Relaxed surfaces of AcPt2Si2 (P4/nmm)

Miller indices refer to the conventional cell with roughly a = 4.4 Å, c = 10.0 Å. A slab's termination, or an adsorbate's site, needn't be the most stable one. Unless it was free, the lattice is the bulk crystal's, which may come from another functional.

A (112) slab (6 Ac, 12 Pt and 12 Si atoms), relaxed in RPBE:
30
Lattice="6.2577 0 0 0 11.8624 0 0 0 22.5256" pbc="T T F"
Si 0 8.8 8.135
Pt 0 2.682 8.292
Ac 3.129 4.019 8.516
Ac 3.129 9.84 8.517
Si 1.815 0.968 8.595
Si 4.443 0.968 8.595
Pt 1.418 6.934 8.825
Pt 4.84 6.934 8.825
Pt 0 11.061 9.231
Si 0 4.945 9.261
Si 3.129 7.182 10.543
Pt 3.129 1.177 10.76
Ac 0 2.233 11.176
Pt 1.612 5.26 11.263
Pt 4.646 5.26 11.263
Si 1.546 11.191 11.263
Si 4.712 11.191 11.263
Ac 0 8.287 11.35
Pt 3.129 9.343 11.765
Si 3.129 3.339 11.983
Si 0 5.576 13.265
Pt 0 11.322 13.294
Pt 1.418 3.587 13.7
Pt 4.84 3.587 13.7
Si 1.815 9.552 13.931
Si 4.443 9.552 13.931
Ac 3.129 0.681 14.008
Ac 3.129 6.501 14.01
Pt 0 7.838 14.234
Si 0 1.72 14.39

A (112) slab with H added as an adsorbate (6 Ac, 1 H, 12 Pt and 12 Si atoms), relaxed in RPBE with the first 18 atoms held:
31
Lattice="6.2577 0 0 0 11.8624 0 0 0 22.5256" pbc="T T F"
Si 0 8.8 6.885
Pt 0 2.682 7.042
Si 1.815 0.968 7.345
Si 4.443 0.968 7.345
Ac 3.129 4.019 7.266
Ac 3.129 9.84 7.267
Pt 1.418 6.934 7.575
Pt 4.84 6.934 7.575
Si 0 4.945 8.011
Pt 0 11.061 7.981
Si 3.129 7.182 9.293
Pt 3.129 1.177 9.51
Ac 0 2.233 9.926
Pt 1.612 5.26 10.013
Pt 4.646 5.26 10.013
Si 1.546 11.191 10.013
Si 4.712 11.191 10.013
Ac 0 8.287 10.1
Pt 3.129 9.343 10.551
Si 3.128 3.339 10.729
Si 0 5.564 12.017
Pt 0.001 11.343 11.998
Pt 1.425 3.601 12.441
Pt 4.832 3.603 12.437
Ac 3.128 6.516 12.739
Si 1.747 9.583 12.678
Si 4.51 9.583 12.678
Ac 3.13 0.654 12.751
Pt 6.257 7.795 12.995
Si 6.255 1.77 13.24
H 6.238 1.499 14.746
